Relaxed point defects in Ag2HgGeTe4 (I-42m)

Each is one defect in a periodic cell, named by the atoms that it adds and removes. Nearby atoms may have rearranged, and its site needn't be the most stable one. Unless it was free, the lattice is the bulk crystal's, which may come from another functional.

One Te vacancy (Ag12Ge6Hg6Te23, charge -2), relaxed in r2SCAN+rVV10:
47
Lattice="3.1669 -9.5007 -6.3101 3.1669 9.5007 -6.3101 9.5007 -3.1669 6.3101" pbc="T T T"
Ag 6.354 -3.144 -9.377
Hg 8.446 2.135 -8.066
Te 7.892 -4.874 -7.897
Te 11.14 -1.496 -7.802
Te 4.915 4.84 -7.84
Te 4.907 -1.467 -7.75
Ge 6.577 0.213 -6.414
Ge 6.348 -6.267 -6.292
Hg 15.785 -3.097 -6.275
Hg 9.328 -3.081 -6.17
Ge 12.632 0.04 -6.227
Hg 3.212 3.124 -6.235
Ge 6.375 6.358 -6.191
Te 11.053 1.582 -4.946
Te 7.912 4.734 -4.942
Te 7.946 -7.67 -4.751
Te 4.963 -4.656 -4.777
Te 11.189 -4.778 -4.7
Te 4.887 1.446 -4.691
Te 4.842 7.902 -4.658
Te 7.696 -1.469 -4.575
Te 14.135 -1.453 -4.621
Ag 6.584 -9.484 -3.256
Ag 3.221 -6.122 -3.321
Ag 9.621 -0.007 -3.261
Ag 12.619 2.997 -3.172
Ag 6.441 3.196 -3.21
Ag 9.367 6.262 -3.194
Ag 3.231 -0.034 -3.087
Ag 9.532 -6.165 -2.988
Ag 12.703 -3.205 -3.002
Ag 6.548 -3.336 -2.873
Te 10.991 -8.064 -1.554
Te 8.114 1.689 -1.615
Te 11.005 4.657 -1.591
Te 4.7 -1.726 -1.541
Te 10.979 -1.663 -1.515
Te 1.723 1.698 -1.543
Te 7.962 -4.858 -1.171
Hg 12.527 -6.193 -0.057
Ge 9.458 -3.156 0.04
Hg 6.385 0.044 -0.047
Ge 9.489 3.225 0.027
Te 7.991 -1.661 1.642
Te 11.015 1.758 1.587
Te 10.921 -4.595 1.701
Ag 9.567 0.017 3.15

One Ag vacancy (Ag11Ge6Hg6Te24, charge -1), relaxed in r2SCAN+rVV10:
47
Lattice="3.1669 -9.5007 -6.3101 3.1669 9.5007 -6.3101 9.5007 -3.1669 6.3101" pbc="T T T"
Ag 6.356 -3.166 -9.497
Ag 9.453 0.079 -9.312
Te 7.548 1.56 -8.035
Te 5.11 4.72 -8.036
Te 7.812 -4.874 -7.881
Te 4.833 -1.536 -7.854
Te 11.215 -1.489 -7.893
Hg 9.35 3.108 -6.461
Ge 6.289 -6.298 -6.266
Hg 9.452 -3.119 -6.338
Ge 6.332 0.001 -6.322
Ge 12.66 0.001 -6.255
Ge 6.265 6.353 -6.329
Hg 3.211 -3.246 -6.213
Hg 15.716 -3.012 -6.195
Te 4.836 1.493 -4.767
Te 11.138 1.544 -4.78
Te 7.79 4.884 -4.759
Te 7.792 -7.805 -4.714
Te 11.223 -4.805 -4.734
Te 7.77 -1.481 -4.694
Te 4.862 7.884 -4.729
Te 4.691 -5.095 -4.596
Te 14.256 -1.192 -4.556
Ag 9.532 -6.33 -3.184
Ag 6.257 -3.301 -3.249
Ag 12.825 -3.121 -3.237
Ag 3.197 -0.046 -3.196
Ag 9.564 -0.034 -3.167
Ag 6.359 3.145 -3.161
Ag 12.736 3.036 -3.025
Te 10.972 -8.032 -1.561
Te 8.009 -4.656 -1.592
Te 4.667 -1.729 -1.59
Te 11.031 -1.748 -1.595
Te 1.727 1.641 -1.557
Te 8.059 1.679 -1.587
Te 11.045 4.656 -1.544
Hg 12.731 0.102 -0.161
Ge 9.491 -3.168 0.006
Hg 6.284 0.029 -0.031
Ge 9.511 3.19 0.01
Te 11.004 1.667 1.541
Te 10.933 -4.68 1.602
Te 8.033 -1.649 1.568
Ag 6.374 -3.203 3.13
Ag 9.55 -0.015 3.211

One Hg vacancy (Ag12Ge6Hg5Te24, charge -2), relaxed in r2SCAN+rVV10:
47
Lattice="3.1669 -9.5007 -6.3101 3.1669 9.5007 -6.3101 9.5007 -3.1669 6.3101" pbc="T T T"
Ag 6.441 -3.111 -9.627
Ag 6.278 3.069 -9.611
Ag 9.445 -0.15 -9.543
Te 7.815 -4.819 -7.931
Te 4.887 -1.508 -7.928
Te 11.238 -1.447 -7.926
Te 7.82 1.454 -7.939
Te 4.918 4.808 -7.921
Ge 6.303 -6.32 -6.368
Hg 9.513 -3.127 -6.392
Ge 6.306 0.028 -6.328
Hg 9.434 3.176 -6.31
Ge 12.664 0.018 -6.231
Ge 6.294 6.34 -6.246
Te 14.219 -1.578 -4.972
Te 4.741 7.937 -5.003
Te 11.187 -4.836 -4.753
Te 7.802 -1.455 -4.755
Te 7.751 -7.772 -4.701
Te 4.864 -4.827 -4.744
Te 4.807 1.481 -4.739
Te 11.188 1.57 -4.698
Te 7.84 4.881 -4.685
Ag 9.55 -6.369 -3.184
Ag 12.781 -3.117 -3.229
Ag 9.544 -0.022 -3.172
Ag 6.372 -3.178 -3.123
Ag 3.105 0.078 -3.068
Ag 6.345 3.136 -3.147
Ag 12.611 3.231 -2.984
Ag 9.626 6.214 -3.048
Te 10.99 -8.057 -1.577
Te 8.056 -4.675 -1.569
Te 4.629 -1.724 -1.574
Te 11.011 -1.743 -1.592
Te 8.006 1.629 -1.562
Te 1.602 1.558 -1.318
Te 11.101 4.744 -1.289
Hg 12.629 -6.303 -0.029
Ge 9.482 -3.149 0.04
Hg 6.242 0.017 0.012
Hg 12.617 0.074 -0.043
Ge 9.503 3.182 -0.034
Te 10.962 -4.637 1.624
Te 8.005 -1.666 1.612
Te 10.92 1.676 1.618
Ag 9.625 -0.12 3.276

One Ge vacancy (Ag12Ge5Hg6Te24, charge -4), loosely relaxed in r2SCAN+rVV10:
47
Lattice="3.1669 -9.5007 -6.3101 3.1669 9.5007 -6.3101 9.5007 -3.1669 6.3101" pbc="T T T"
Ag 6.241 -3.125 -9.325
Ag 9.443 0.083 -9.339
Te 7.833 -4.893 -7.87
Te 4.899 4.827 -7.859
Te 11.161 -1.52 -7.846
Te 5.049 -1.305 -7.726
Te 7.656 1.319 -7.734
Ge 6.291 -6.304 -6.304
Ge 12.631 -0.006 -6.281
Hg 15.777 -3.128 -6.219
Hg 9.262 -3.051 -6.063
Hg 3.223 3.104 -6.043
Te 4.972 1.387 -4.926
Te 7.783 -7.84 -4.76
Te 4.841 -4.797 -4.751
Te 11.195 -4.787 -4.766
Te 7.618 -1.297 -4.83
Te 11.16 1.485 -4.732
Te 7.778 4.866 -4.743
Te 4.835 7.817 -4.663
Te 14.12 -1.425 -4.631
Ag 9.506 -0.214 -3.254
Ag 3.282 0.106 -3.271
Ag 9.536 -6.353 -3.229
Ag 6.55 -3.171 -3.212
Ag 6.22 3.073 -3.241
Ag 3.352 -6.401 -3.095
Ag 12.764 -3.293 -3.04
Te 4.666 -1.74 -1.682
Te 8.075 1.669 -1.728
Te 10.979 -8.032 -1.554
Te 1.692 1.623 -1.563
Te 11.002 4.627 -1.575
Te 8.061 -4.705 -1.532
Te 11.036 -1.694 -1.533
Hg 6.177 -6.426 -0.25
Hg 12.785 -6.191 -0.286
Hg 6.281 0.072 -0.169
Ge 3.155 -3.109 0.006
Ge 9.514 -3.144 0.004
Ge 9.433 3.166 -0.026
Te 7.978 -1.637 1.525
Te 10.986 -4.619 1.575
Te 10.954 1.761 1.584
Ag 6.331 -3.172 3.14
Ag 9.571 -6.376 3.163
Ag 9.526 -0.021 3.166

One Ge vacancy (Ag12Ge5Hg6Te24, charge -2), relaxed in r2SCAN+rVV10:
47
Lattice="3.1669 -9.5007 -6.3101 3.1669 9.5007 -6.3101 9.5007 -3.1669 6.3101" pbc="T T T"
Hg 6.305 0.047 -12.531
Ag 6.18 -3.085 -9.364
Ag 9.372 0.183 -9.323
Te 7.787 -4.841 -7.905
Te 11.127 -1.468 -7.893
Te 4.932 4.78 -7.878
Te 4.994 -1.348 -7.661
Te 7.633 1.293 -7.557
Ge 6.298 -6.325 -6.334
Ge 12.649 -0.012 -6.293
Ge 6.322 6.363 -6.276
Hg 9.328 -3.044 -6.154
Hg 3.239 3.078 -6.135
Te 7.781 -7.836 -4.761
Te 4.828 -4.854 -4.757
Te 11.203 -4.801 -4.785
Te 7.667 -1.329 -4.809
Te 4.981 1.397 -4.846
Te 11.196 1.507 -4.753
Te 7.803 4.855 -4.732
Te 14.135 -1.44 -4.624
Te 4.836 7.825 -4.649
Ag 9.53 -0.132 -3.271
Ag 9.533 -6.337 -3.241
Ag 6.461 -3.167 -3.237
Ag 3.272 0.071 -3.244
Ag 6.243 3.122 -3.192
Ag 12.751 3.11 -3.111
Ag 3.419 -6.47 -3.047
Ag 12.771 -3.317 -3.045
Te 8.064 1.673 -1.693
Te 10.962 -8.028 -1.577
Te 8.045 -4.671 -1.597
Te 4.643 -1.749 -1.643
Te 11.034 -1.701 -1.591
Te 1.679 1.632 -1.605
Te 11.017 4.653 -1.594
Hg 6.219 -6.393 -0.252
Hg 12.723 -6.23 -0.214
Hg 6.286 0.044 -0.133
Ge 9.472 3.172 -0.052
Ge 9.51 -3.154 -0.013
Te 7.997 -1.648 1.523
Te 10.976 -4.634 1.574
Te 10.979 1.726 1.553
Ag 6.323 -3.144 3.145
Ag 9.511 0.007 3.157

One Ge vacancy (Ag12Ge5Hg6Te24, charge -3, atomic moments summing to 0.7 μB), relaxed in r2SCAN+rVV10:
47
Lattice="3.1669 -9.5007 -6.3101 3.1669 9.5007 -6.3101 9.5007 -3.1669 6.3101" pbc="T T T"
Hg 6.294 0.044 -12.531
Ag 6.196 -3.09 -9.355
Ag 9.398 0.154 -9.335
Te 7.801 -4.855 -7.895
Te 11.143 -1.484 -7.873
Te 4.928 4.795 -7.867
Te 5.018 -1.331 -7.671
Te 7.644 1.298 -7.62
Ge 6.296 -6.312 -6.324
Ge 12.644 -0.015 -6.283
Ge 6.323 6.372 -6.281
Hg 9.302 -3.039 -6.127
Hg 3.242 3.076 -6.11
Te 4.977 1.394 -4.854
Te 7.783 -7.837 -4.769
Te 4.823 -4.838 -4.759
Te 11.2 -4.791 -4.778
Te 7.644 -1.324 -4.807
Te 11.189 1.503 -4.749
Te 7.802 4.861 -4.737
Te 4.839 7.825 -4.654
Te 14.131 -1.439 -4.622
Ag 9.523 -0.15 -3.277
Ag 9.533 -6.344 -3.242
Ag 6.478 -3.18 -3.229
Ag 3.263 0.078 -3.247
Ag 6.244 3.115 -3.204
Ag 3.398 -6.456 -3.064
Ag 12.749 3.11 -3.115
Ag 12.771 -3.309 -3.035
Te 4.648 -1.747 -1.656
Te 8.073 1.674 -1.705
Te 10.964 -8.037 -1.571
Te 8.057 -4.68 -1.574
Te 11.027 -1.696 -1.572
Te 1.68 1.633 -1.585
Te 11.011 4.639 -1.583
Hg 6.208 -6.402 -0.267
Hg 12.734 -6.217 -0.254
Hg 6.286 0.052 -0.155
Ge 9.512 -3.148 -0.004
Ge 9.456 3.17 -0.035
Te 7.986 -1.646 1.525
Te 10.975 -4.632 1.575
Te 10.977 1.737 1.557
Ag 9.519 -0.002 3.15
Ag 6.325 -3.154 3.154

One Ge vacancy (Ag12Ge5Hg6Te24, charge -1, atomic moments summing to 0.7 μB), relaxed in r2SCAN+rVV10:
47
Lattice="3.1669 -9.5007 -6.3101 3.1669 9.5007 -6.3101 9.5007 -3.1669 6.3101" pbc="T T T"
Hg 6.304 0.035 -12.547
Ag 6.2 -3.093 -9.371
Ag 9.389 0.162 -9.289
Ag 6.551 3.049 -9.317
Te 7.786 -4.846 -7.899
Te 11.144 -1.474 -7.877
Te 4.908 4.8 -7.877
Te 5.01 -1.367 -7.643
Te 7.625 1.293 -7.521
Ge 6.304 -6.346 -6.325
Ge 12.651 -0.013 -6.27
Ge 6.317 6.373 -6.282
Hg 9.368 -3.073 -6.158
Hg 3.22 3.101 -6.14
Te 4.992 1.403 -4.904
Te 4.819 -4.881 -4.75
Te 11.219 -4.811 -4.759
Te 7.69 -1.349 -4.826
Te 11.19 1.526 -4.759
Te 7.779 -7.843 -4.732
Te 7.796 4.857 -4.747
Te 14.149 -1.457 -4.618
Te 4.835 7.845 -4.641
Ag 6.427 -3.168 -3.256
Ag 9.531 -0.109 -3.277
Ag 3.271 0.078 -3.266
Ag 9.544 -6.346 -3.227
Ag 6.233 3.125 -3.212
Ag 12.778 -3.308 -3.015
Te 8.046 1.675 -1.688
Te 10.966 -8.045 -1.572
Te 8.036 -4.657 -1.626
Te 4.648 -1.726 -1.65
Te 11.021 -1.697 -1.594
Te 1.684 1.632 -1.614
Te 11.012 4.656 -1.603
Hg 6.228 -6.371 -0.261
Hg 12.717 -6.248 -0.226
Hg 6.287 0.045 -0.115
Ge 9.475 3.174 -0.057
Ge 9.496 -3.148 -0.017
Te 10.989 -4.631 1.546
Te 7.992 -1.649 1.53
Te 10.975 1.727 1.561
Ag 6.317 -3.153 3.135
Ag 9.585 -6.37 3.182
Ag 9.512 0.002 3.155

One interstitial Te atom (Ag12Ge6Hg6Te25, charge -2), loosely relaxed in r2SCAN+rVV10:
49
Lattice="3.1669 -9.5007 -6.3101 3.1669 9.5007 -6.3101 9.5007 -3.1669 6.3101" pbc="T T T"
Ag 6.457 -3.202 -9.785
Ag 6.439 3.092 -9.414
Ag 9.582 -0.029 -9.332
Te 7.751 -4.849 -7.988
Te 4.882 -1.581 -8.007
Te 11.257 -1.588 -7.859
Te 7.817 1.38 -7.75
Te 5.012 4.669 -7.647
Hg 9.205 -2.962 -6.487
Ge 6.3 -6.24 -6.298
Ge 6.255 -0.126 -6.242
Ge 12.586 0.002 -6.213
Hg 9.194 3.054 -5.906
Te 4.867 8.071 -4.851
Te 7.751 -7.787 -4.754
Te 4.747 -4.803 -4.762
Te 14.151 -1.483 -4.701
Te 7.799 -1.415 -4.608
Te 11.176 1.44 -4.539
Te 5.122 1.471 -4.545
Te 7.787 5.117 -4.513
Te 12.765 -6.531 -4.314
Te 10.212 -4.39 -4.268
Ag 12.76 -3.54 -3.665
Ag 3.075 0.092 -3.215
Ag 6.279 -3.189 -3.139
Ag 12.944 2.95 -2.998
Ag 9.723 -0.257 -2.917
Ag 6.569 3.224 -2.895
Ag 9.18 -6.522 -2.721
Te 1.63 1.885 -1.668
Te 11.083 4.554 -1.693
Te 10.947 -8.271 -1.644
Te 10.988 -2.26 -1.599
Te 4.608 -1.607 -1.604
Te 8.28 1.647 -1.52
Te 7.611 -4.789 -1.31
Ge 8.627 4.101 -0.259
Hg 12.503 -6.345 -0.212
Hg 6.288 0.226 -0.222
Ge 3.157 -3.072 0.027
Ge 9.291 -3.336 0.068
Hg 12.195 -1.137 0.604
Te 11.813 1.66 0.707
Te 8.116 -1.469 1.481
Te 10.947 -4.741 1.597
Ag 10.196 0.11 2.433
Ag 6.672 -3.055 3.129
Hg 9.346 -3.054 6.028

One interstitial Ag atom (Ag13Ge6Hg6Te24, charge +1), loosely relaxed in r2SCAN+rVV10:
49
Lattice="3.1669 -9.5007 -6.3101 3.1669 9.5007 -6.3101 9.5007 -3.1669 6.3101" pbc="T T T"
Ag 6.527 -3.101 -9.305
Te 11.147 -1.448 -7.873
Te 7.791 1.442 -7.891
Te 4.865 4.842 -7.896
Te 7.914 -4.902 -7.845
Te 4.86 -1.519 -7.831
Ge 6.315 -6.31 -6.322
Hg 9.391 -3.022 -6.279
Ge 6.291 0.032 -6.277
Ge 12.632 0.033 -6.303
Hg 9.457 3.131 -6.338
Ge 6.291 6.363 -6.292
Te 4.863 -4.82 -4.756
Te 7.826 4.891 -4.766
Te 4.81 7.876 -4.779
Te 7.787 -7.781 -4.721
Te 11.11 -4.755 -4.729
Te 14.176 -1.386 -4.738
Te 4.752 1.457 -4.72
Te 11.129 1.456 -4.71
Te 7.788 -1.37 -4.643
Ag 12.889 -3.276 -3.303
Ag 6.286 3.188 -3.321
Ag 6.327 -9.507 -3.18
Ag 9.583 -6.403 -3.168
Ag 6.423 -3.226 -3.171
Ag 12.66 3.098 -3.163
Ag 3.233 -6.308 -3.142
Ag 3.158 -0.083 -3.097
Ag 9.565 -0.038 -2.961
Ag 9.399 6.266 -3.017
Te 1.703 1.724 -1.651
Te 11.022 -8.118 -1.626
Te 8.03 -4.761 -1.61
Te 11.08 -1.9 -1.597
Te 4.672 -1.78 -1.613
Te 7.986 1.796 -1.587
Te 11.038 4.658 -1.594
Hg 12.638 -12.545 -0.068
Hg 12.592 -6.38 -0.036
Ge 9.477 -3.3 0.002
Hg 6.187 0.031 -0.047
Ag 9.595 -0.004 0.008
Hg 12.671 0.05 -0.012
Ge 9.463 3.335 0.017
Te 10.979 -4.701 1.608
Te 7.938 -1.806 1.554
Te 11.022 1.917 1.627
Ag 9.55 -0.026 2.958

One interstitial Hg atom (Ag12Ge6Hg7Te24, charge +2), loosely relaxed in r2SCAN+rVV10:
49
Lattice="3.1669 -9.5007 -6.3101 3.1669 9.5007 -6.3101 9.5007 -3.1669 6.3101" pbc="T T T"
Ag 6.434 -3.096 -9.449
Te 4.9 -1.448 -7.904
Te 11.182 -1.37 -7.899
Te 7.84 1.409 -7.927
Te 4.793 4.695 -7.892
Te 7.878 -4.746 -7.841
Hg 3.2 -9.281 -6.366
Hg 9.468 3.083 -6.357
Ge 6.277 -6.116 -6.312
Hg 9.479 -2.983 -6.286
Ge 6.319 0.039 -6.29
Ge 6.2 6.163 -6.276
Te 11.231 -4.704 -4.765
Te 11.258 1.53 -4.754
Te 4.862 7.867 -4.818
Te 4.784 -4.733 -4.715
Te 14.164 -1.435 -4.713
Te 7.857 -1.322 -4.663
Te 4.793 1.411 -4.676
Te 7.803 4.776 -4.738
Te 7.8 -7.437 -4.598
Ag 6.417 -9.468 -3.305
Ag 6.653 -3.322 -3.315
Ag 3.241 -6.367 -3.152
Ag 6.181 3.2 -3.205
Ag 12.717 -3.116 -3.107
Ag 9.595 0.113 -3.097
Ag 9.858 -6.3 -3.03
Ag 3.3 -0.149 -2.952
Ag 9.276 6.175 -2.933
Te 8.188 2.017 -1.657
Te 11.179 -8.163 -1.611
Te 8.114 -4.77 -1.552
Te 4.699 -2.094 -1.607
Te 10.949 -1.708 -1.554
Te 1.834 1.756 -1.622
Te 11.176 4.747 -1.62
Hg 12.672 -6.272 -0.114
Ge 9.558 -9.454 -0.003
Ge 9.624 -3.322 0.02
Hg 12.629 -0.079 0.043
Ge 9.67 3.421 0.029
Hg 4.801 -0.043 0.089
Hg 7.977 0.109 0.187
Te 11.13 -4.69 1.621
Te 11.054 1.811 1.572
Te 8.079 -2.056 1.759
Ag 9.635 -0.079 2.927
Ag 9.613 -6.362 3.153

One interstitial Ge atom (Ag12Ge7Hg6Te24, charge +2), relaxed in r2SCAN+rVV10:
49
Lattice="3.1669 -9.5007 -6.3101 3.1669 9.5007 -6.3101 9.5007 -3.1669 6.3101" pbc="T T T"
Ag 6.412 -3.168 -9.499
Ag 9.503 0.011 -9.289
Te 7.765 -4.941 -7.91
Te 4.931 -1.489 -7.914
Te 7.804 1.544 -7.859
Te 4.846 4.776 -7.936
Te 11.141 -1.577 -7.706
Ge 6.255 6.322 -6.378
Ge 6.247 -6.345 -6.306
Ge 6.311 0.045 -6.3
Hg 9.188 -3.329 -6.125
Te 4.841 -4.81 -4.757
Te 4.846 7.883 -4.784
Te 7.804 -7.768 -4.706
Te 11.176 -4.797 -4.723
Te 7.777 -1.402 -4.674
Te 14.063 -1.443 -4.693
Te 11.199 1.527 -4.748
Te 4.865 1.552 -4.749
Te 7.785 4.906 -4.736
Ag 3.195 -6.343 -3.233
Ag 6.355 -3.188 -3.157
Ag 3.289 -0.06 -3.212
Ag 9.608 -0.036 -3.185
Ag 9.577 -6.36 -3.149
Ag 12.694 -3.204 -3.087
Ag 6.371 3.168 -3.128
Ag 9.586 6.304 -3.014
Te 8.15 1.735 -1.661
Te 11.057 -8.029 -1.601
Te 8.069 -4.646 -1.624
Te 10.99 -1.714 -1.555
Te 1.754 1.606 -1.626
Te 4.707 -1.704 -1.546
Te 11.075 4.607 -1.528
Hg 6.403 -6.281 -0.058
Hg 6.437 0.187 -0.127
Hg 12.576 -12.466 -0.05
Ge 9.535 -9.408 -0.003
Hg 12.672 -6.253 -0.047
Ge 9.515 -3.192 0.008
Hg 12.599 0.036 -0.004
Ge 9.498 3.22 0.04
Te 11 -4.636 1.59
Te 8.05 -1.672 1.572
Te 10.97 1.734 1.602
Ge 4.838 -1.497 1.883
Ag 9.566 -6.354 3.151
Ag 9.575 -0.033 3.187

One interstitial Ge atom (Ag12Ge7Hg6Te24, charge +1, atomic moments summing to 0.6 μB), loosely relaxed in r2SCAN+rVV10:
49
Lattice="3.1669 -9.5007 -6.3101 3.1669 9.5007 -6.3101 9.5007 -3.1669 6.3101" pbc="T T T"
Ag 6.409 -3.151 -9.508
Ag 9.519 0.038 -9.349
Te 4.742 4.712 -7.957
Te 7.789 -4.863 -7.878
Te 4.903 -1.506 -7.909
Te 7.778 1.506 -7.879
Te 11.128 -1.53 -7.747
Ge 6.179 6.217 -6.391
Ge 6.24 -6.237 -6.274
Hg 3.178 -3.121 -6.31
Ge 6.289 0.021 -6.296
Hg 9.292 -3.191 -6.181
Te 7.782 -7.75 -4.771
Te 11.169 1.513 -4.765
Te 4.847 7.876 -4.81
Te 4.817 -4.758 -4.676
Te 11.165 -4.823 -4.748
Te 14.091 -1.494 -4.745
Te 4.806 1.484 -4.726
Te 7.716 4.827 -4.738
Te 7.713 -1.44 -4.648
Ag 3.158 -6.369 -3.237
Ag 9.581 -6.408 -3.168
Ag 9.58 -0.071 -3.214
Ag 12.699 -3.226 -3.128
Ag 6.275 3.116 -3.106
Ag 9.44 6.338 -3.135
Ag 6.322 -3.169 -3.015
Ag 3.316 -0.098 -3.042
Te 8.22 1.808 -1.709
Te 11.047 -8.055 -1.574
Te 8.092 -4.699 -1.598
Te 10.976 -1.76 -1.589
Te 1.775 1.716 -1.627
Te 11.034 4.708 -1.611
Te 4.716 -1.702 -1.325
Hg 12.662 -12.507 -0.101
Hg 6.317 -6.28 -0.052
Ge 9.512 -9.445 0.009
Ge 9.597 -3.281 0.014
Hg 12.554 -0.038 0.008
Ge 9.555 3.284 0
Hg 6.833 0.354 0.169
Te 11.079 -4.669 1.644
Te 8.139 -1.805 1.595
Ge 4.905 -1.299 1.58
Te 10.976 1.757 1.579
Ag 9.507 -6.339 3.138
Ag 9.55 -0.006 3.137

Te in place of one Ag atom (Ag11Ge6Hg6Te25, charge +3), loosely relaxed in r2SCAN+rVV10:
48
Lattice="3.1669 -9.5007 -6.3101 3.1669 9.5007 -6.3101 9.5007 -3.1669 6.3101" pbc="T T T"
Ag 6.391 -3.226 -9.454
Te 6.373 3.153 -9.424
Te 7.826 -4.897 -7.875
Te 4.885 -1.56 -7.895
Te 11.204 -1.491 -7.907
Te 4.707 4.901 -7.769
Te 8.015 1.3 -7.683
Hg 9.476 -3.152 -6.365
Ge 6.37 -6.372 -6.293
Ge 6.232 -0.046 -6.24
Te 4.91 -4.647 -4.88
Te 11.211 -4.778 -4.768
Te 14.04 -1.567 -4.843
Te 4.819 7.785 -4.752
Te 7.84 -7.792 -4.69
Te 7.758 -1.537 -4.734
Te 4.863 1.545 -4.707
Te 11.129 1.481 -4.699
Te 7.772 4.853 -4.679
Ag 6.369 -9.559 -3.25
Ag 9.616 -6.339 -3.215
Ag 9.452 -0.075 -3.202
Ag 3.216 0.008 -3.176
Ag 12.71 -3.222 -3.068
Ag 6.389 3.129 -3.066
Ag 6.374 -3.208 -3.035
Te 11.007 -8.077 -1.624
Te 8.109 -4.701 -1.601
Te 4.674 -1.66 -1.585
Te 10.93 -1.745 -1.625
Te 1.729 1.709 -1.613
Te 8.08 1.651 -1.581
Te 10.98 4.633 -1.601
Hg 12.37 -6.13 -0.151
Hg 0.116 -0.063 -0.182
Ge 9.407 -9.397 -0.046
Ge 3.247 -3.11 0.029
Ge 9.441 -3.136 0.018
Hg 6.338 0.047 -0.013
Ge 9.484 3.184 0.006
Hg 6.426 -6.134 0.104
Hg 12.433 -0.181 0.131
Te 10.926 -4.561 1.638
Te 7.995 -1.648 1.577
Te 10.979 1.736 1.598
Ag 9.486 -6.346 3.119
Ag 6.359 -3.177 3.12
Ag 9.55 -0.024 3.116

Te in place of one Ag atom (Ag11Ge6Hg6Te25, charge +1), relaxed in r2SCAN+rVV10:
48
Lattice="3.1669 -9.5007 -6.3101 3.1669 9.5007 -6.3101 9.5007 -3.1669 6.3101" pbc="T T T"
Ag 9.325 0.052 -9.476
Ag 6.43 -3.215 -9.398
Te 7.874 -5.006 -7.97
Te 4.749 -1.564 -8.009
Te 11.123 -1.526 -8.029
Te 4.928 4.768 -7.624
Te 8.114 1.2 -7.232
Ge 6.224 -6.307 -6.408
Hg 9.394 -3.151 -6.426
Ge 12.518 0.004 -6.438
Hg 15.531 -2.935 -6.295
Ge 6.168 -0.239 -6.26
Te 4.82 -4.565 -5.092
Te 11.304 -4.734 -4.867
Te 14.227 -1 -4.754
Te 4.672 7.926 -4.775
Te 7.652 -7.724 -4.719
Te 7.748 -1.62 -4.676
Te 4.83 1.427 -4.739
Te 11.186 1.441 -4.666
Te 7.74 5.024 -4.568
Ag 13.033 -3.061 -3.498
Ag 9.549 -6.23 -3.438
Ag 9.532 -0.158 -3.171
Ag 3.141 -0.055 -3.188
Ag 6.452 3.011 -3.222
Ag 6.276 -3.316 -3.059
Te 3.94 -6.113 -2.487
Te 10.793 -8.091 -1.814
Te 11.044 -1.928 -1.733
Te 8.056 -4.763 -1.602
Te 4.669 -1.657 -1.577
Te 1.639 1.621 -1.623
Te 8.081 1.58 -1.592
Te 11.166 4.529 -1.603
Hg 12.248 -6.276 -0.287
Ge 9.425 -3.157 -0.072
Ge 9.523 3.156 -0.074
Ge 3.172 -2.967 0.094
Hg 6.225 0.121 0.059
Hg 12.257 -0.334 0.207
Hg 6.572 -5.938 0.482
Te 10.902 -4.625 1.548
Te 7.993 -1.647 1.508
Te 10.991 1.724 1.592
Ag 9.718 -6.55 3.15
Ag 9.524 -0.033 3.124
Ag 6.536 -3.202 3.241

Ag in place of one Te atom (Ag13Ge6Hg6Te23, charge +1), loosely relaxed in r2SCAN+rVV10:
48
Lattice="3.1669 -9.5007 -6.3101 3.1669 9.5007 -6.3101 9.5007 -3.1669 6.3101" pbc="T T T"
Ag 6.364 -3.14 -9.43
Te 7.815 -4.882 -7.916
Te 11.13 -1.541 -7.88
Te 4.967 -1.422 -7.844
Te 4.868 4.685 -7.726
Ag 6.968 2.817 -6.836
Ge 6.443 0.331 -6.49
Ge 6.324 -6.339 -6.34
Hg 3.246 -3.087 -6.335
Hg 9.265 -3.082 -6.244
Te 11.175 -4.737 -4.827
Te 7.683 -1.312 -4.783
Te 11.12 1.343 -4.751
Te 7.749 4.765 -4.764
Te 4.799 7.853 -4.757
Te 7.907 -7.669 -4.735
Te 4.917 -4.847 -4.726
Te 14.039 -1.528 -4.707
Te 4.728 1.309 -4.637
Ag 6.711 -9.709 -3.525
Ag 3.018 -6.172 -3.373
Ag 6.353 -3.095 -3.2
Ag 12.739 2.912 -3.195
Ag 6.254 3.016 -3.153
Ag 9.689 -6.281 -3.133
Ag 9.48 -0.157 -3.108
Ag 9.502 6.202 -3.079
Ag 12.661 -3.286 -3.045
Ag 3.018 -0.154 -3.017
Te 8.106 -4.555 -1.697
Te 11.046 -8.031 -1.561
Te 1.636 1.706 -1.595
Te 8.073 1.676 -1.627
Te 11.092 4.52 -1.617
Te 4.685 -1.7 -1.546
Te 11.017 -1.714 -1.504
Hg 12.561 -12.594 -0.072
Ge 9.509 -9.518 -0.073
Ge 9.495 -3.151 0.045
Ge 3.151 -3.111 0.006
Hg 6.352 0.09 -0.014
Ge 9.469 3.207 -0.019
Hg 6.734 -6.1 0.151
Hg 12.487 -0.118 0.356
Te 10.916 -4.725 1.582
Te 7.926 -1.741 1.581
Te 10.905 1.794 1.661
Ag 9.45 -0.044 3.066
